Relaxed crystal structures

Li2Y2FeS5 (I4/mmm), relaxed in r2SCAN:
{"group": "I4/mmm", "cell": {"a": 3.83, "c": 27.34}, "sites": [["Li", "4e", 0, 0, 0.2128], ["Y", "4e", 0, 0, 0.3933], ["Fe", "2a", 0, 0, 0], ["S", "2b", 0, 0, 0.5], ["S", "4e", 0, 0, 0.0891], ["S", "4e", 0, 0, 0.3028]]}

Li2Y2FeS5 (P3m1), relaxed in r2SCAN:
{"group": "P3m1", "cell": {"a": 3.888, "c": 15.508}, "sites": [["S", "1a", 0, 0, 0], ["Y", "1c", "2/3", "1/3", 0.1007], ["S", "1b", "1/3", "2/3", 0.1999], ["Li", "1a", 0, 0, 0.3019], ["S", "1c", "2/3", "1/3", 0.3993], ["Y", "1b", "1/3", "2/3", 0.5], ["S", "1a", 0, 0, 0.597], ["Fe", "1a", 0, 0, 0.7478], ["S", "1c", "2/3", "1/3", 0.7964], ["Li", "1b", "1/3", "2/3", 0.9035]]}

Li2Y2FeS5 (P21/m), relaxed in r2SCAN:
{"group": "P2_1/m", "cell": {"a": 7.62, "b": 3.884, "c": 27.568, "beta": 91.1}, "sites": [["Fe", "2e", 0.1221, 0.25, -0.0021], ["Fe", "2e", 0.6279, 0.25, 0.0002], ["S", "2e", 0.3759, 0.25, 0.0444], ["S", "2e", 0.8806, 0.25, 0.0461], ["Y", "2e", 0.3977, 0.25, 0.1544], ["Li", "2e", 0.8683, 0.25, 0.1584], ["S", "2e", 0.1429, 0.75, 0.151], ["S", "2e", 0.6378, 0.75, 0.1489], ["Y", "2e", 0.1342, 0.75, 0.2499], ["Li", "2e", 0.6364, 0.75, 0.2465], ["S", "2e", 0.3866, 0.25, 0.2511], ["S", "2e", 0.8831, 0.25, 0.2512], ["Y", "2e", 0.8804, 0.25, 0.3506], ["Li", "2e", 0.381, 0.25, 0.3513], ["S", "2e", 0.1317, 0.75, 0.3495], ["S", "2e", 0.6297, 0.75, 0.3511], ["Y", "2e", 0.6271, 0.75, 0.4501], ["Li", "2e", 0.127, 0.75, 0.4501], ["S", "2e", 0.3756, 0.25, 0.4506], ["S", "2e", 0.8785, 0.25, 0.4498]]}

Li2Y2FeS5 (P21/m), relaxed in r2SCAN:
{"group": "P2_1/m", "cell": {"a": 7.634, "b": 3.892, "c": 54.732, "beta": 91.26}, "sites": [["S", "2e", 0.1278, 0.75, 0.0253], ["S", "2e", 0.6306, 0.75, 0.0254], ["Fe", "2e", 0.1302, 0.25, 0.0476], ["Fe", "2e", 0.6352, 0.25, 0.0478], ["Fe", "2e", 0.8831, 0.75, 0.0491], ["Fe", "2e", 0.3826, 0.75, 0.0482], ["S", "2e", 0.3858, 0.25, 0.0706], ["S", "2e", 0.8869, 0.25, 0.0712], ["Y", "2e", 0.4074, 0.25, 0.1259], ["Li", "2e", 0.8769, 0.25, 0.1278], ["S", "2e", 0.1533, 0.75, 0.1241], ["S", "2e", 0.6471, 0.75, 0.1232], ["Y", "2e", 0.1445, 0.75, 0.1739], ["Li", "2e", 0.6468, 0.75, 0.1723], ["S", "2e", 0.3965, 0.25, 0.1746], ["S", "2e", 0.894, 0.25, 0.1745], ["Y", "2e", 0.8918, 0.25, 0.2245], ["Li", "2e", 0.3921, 0.25, 0.2248], ["S", "2e", 0.1426, 0.75, 0.224], ["S", "2e", 0.6417, 0.75, 0.2247], ["Y", "2e", 0.6394, 0.75, 0.2746], ["Li", "2e", 0.1392, 0.75, 0.2746], ["S", "2e", 0.3885, 0.25, 0.2747], ["S", "2e", 0.8903, 0.25, 0.2745], ["Y", "2e", 0.3862, 0.25, 0.3247], ["Li", "2e", 0.8861, 0.25, 0.3247], ["S", "2e", 0.1355, 0.75, 0.3248], ["S", "2e", 0.6368, 0.75, 0.3246], ["Y", "2e", 0.133, 0.75, 0.3748], ["Li", "2e", 0.633, 0.75, 0.3748], ["S", "2e", 0.3836, 0.25, 0.3746], ["S", "2e", 0.8823, 0.25, 0.3749], ["Y", "2e", 0.8798, 0.25, 0.4249], ["Li", "2e", 0.3798, 0.25, 0.4249], ["S", "2e", 0.1304, 0.75, 0.4247], ["S", "2e", 0.6291, 0.75, 0.425], ["Y", "2e", 0.6266, 0.75, 0.475], ["Li", "2e", 0.1266, 0.75, 0.475], ["S", "2e", 0.3759, 0.25, 0.4751], ["S", "2e", 0.8773, 0.25, 0.4748]]}

Li2Y2FeS5 (C2/m), relaxed in r2SCAN:
{"group": "C2/m", "cell": {"a": 6.658, "b": 19.045, "c": 6.488, "beta": 110.48}, "sites": [["Fe", "2a", 0, 0, 0], ["Fe", "2d", 0, 0.5, 0.5], ["Y", "4g", 0, 0.195, 0], ["Y", "4g", 0, 0.402, 0], ["Li", "4h", 0, 0.097, 0.5], ["Li", "4h", 0, 0.2983, 0.5], ["S", "4i", 0.7647, 0, 0.2518], ["S", "8j", 0.7505, 0.2008, 0.2519], ["S", "8j", 0.7527, 0.4079, 0.2571]]}

Li2Y2FeS5 (Cm), relaxed in r2SCAN:
{"group": "Cm", "cell": {"a": 6.716, "b": 3.895, "c": 61.657, "beta": 90.69}, "sites": [["Li", "2a", 0, 0, 0], ["Li", "2a", 0.0362, 0, 0.3014], ["Li", "2a", 0.0728, 0, 0.6028], ["Li", "2a", 0.3124, 0, 0.8998], ["Li", "2a", 0.3575, 0, 0.2009], ["Li", "2a", 0.3939, 0, 0.5023], ["Li", "2a", 0.6787, 0, 0.1005], ["Li", "2a", 0.715, 0, 0.4018], ["Y", "2a", 0.018, 0, 0.1506], ["Y", "2a", 0.0543, 0, 0.452], ["Y", "2a", 0.3393, 0, 0.0501], ["Y", "2a", 0.3755, 0, 0.3515], ["Y", "2a", 0.4128, 0, 0.6529], ["Y", "2a", 0.6603, 0, 0.9497], ["Y", "2a", 0.6967, 0, 0.2511], ["Y", "2a", 0.7332, 0, 0.5524], ["Fe", "2a", 0.0691, 0, 0.7152], ["Fe", "2a", 0.3595, 0, 0.8124], ["Fe", "2a", 0.713, 0, 0.7638], ["Fe", "2a", 0.9956, 0, 0.8608], ["S", "2a", 0.0084, 0, 0.0753], ["S", "2a", 0.0251, 0, 0.8233], ["S", "2a", 0.0276, 0, 0.2259], ["S", "2a", 0.0446, 0, 0.3766], ["S", "2a", 0.0641, 0, 0.5273], ["S", "2a", 0.0813, 0, 0.6775], ["S", "2a", 0.3297, 0, 0.9748], ["S", "2a", 0.3489, 0, 0.1254], ["S", "2a", 0.3658, 0, 0.2762], ["S", "2a", 0.3789, 0, 0.7749], ["S", "2a", 0.3852, 0, 0.4268], ["S", "2a", 0.4023, 0, 0.5776], ["S", "2a", 0.6653, 0, 0.8732], ["S", "2a", 0.6702, 0, 0.025], ["S", "2a", 0.6871, 0, 0.1757], ["S", "2a", 0.7064, 0, 0.3263], ["S", "2a", 0.7234, 0, 0.4771], ["S", "2a", 0.735, 0, 0.7263], ["S", "2a", 0.7433, 0, 0.6277], ["S", "2a", 0.9913, 0, 0.9245]]}

Li2Y2FeS5 (P21/m), relaxed in r2SCAN:
{"group": "P2_1/m", "cell": {"a": 6.866, "b": 3.892, "c": 15.883, "beta": 99.05}, "sites": [["Fe", "2e", 0.0908, 0.75, 0.0574], ["Li", "2e", 0.6112, 0.25, 0.0667], ["S", "2e", 0.2402, 0.25, 0.0066], ["S", "2e", 0.1411, 0.75, 0.2044], ["S", "2e", 0.6428, 0.25, 0.2121], ["Y", "2e", 0.0056, 0.25, 0.303], ["Y", "2e", 0.511, 0.75, 0.3043], ["S", "2e", 0.3728, 0.25, 0.4014], ["S", "2e", 0.8797, 0.75, 0.4016], ["Li", "2e", 0.7536, 0.25, 0.5021]]}

Li2Y2FeS5 (P-1), relaxed in r2SCAN:
{"group": "P-1", "cell": {"a": 3.874, "b": 7.581, "c": 29.189, "alpha": 83.39, "beta": 89.74, "gamma": 89.98}, "sites": [["Li", "2i", 0.2378, 0.4501, 0.3245], ["Li", "2i", 0.2452, 0.0455, 0.1423], ["Li", "2i", 0.2516, 0.652, 0.9523], ["Li", "2i", 0.2589, 0.2507, 0.7635], ["Y", "2i", 0.2424, 0.9465, 0.3354], ["Y", "2i", 0.2452, 0.5443, 0.1425], ["Y", "2i", 0.2516, 0.1517, 0.9525], ["Y", "2i", 0.2575, 0.7597, 0.7619], ["Fe", "2i", 0.2476, 0.5667, 0.4695], ["Fe", "2i", 0.2746, 0.2995, 0.5877], ["S", "2i", 0.221, 0.8469, 0.4303], ["S", "2i", 0.242, 0.4961, 0.2365], ["S", "2i", 0.2422, 0.9882, 0.2398], ["S", "2i", 0.2483, 0.101, 0.0469], ["S", "2i", 0.2485, 0.5956, 0.0481], ["S", "2i", 0.2523, 0.5769, 0.5476], ["S", "2i", 0.2549, 0.2021, 0.8581], ["S", "2i", 0.2547, 0.7083, 0.8568], ["S", "2i", 0.2603, 0.3094, 0.6669], ["S", "2i", 0.2606, 0.8005, 0.6682]]}
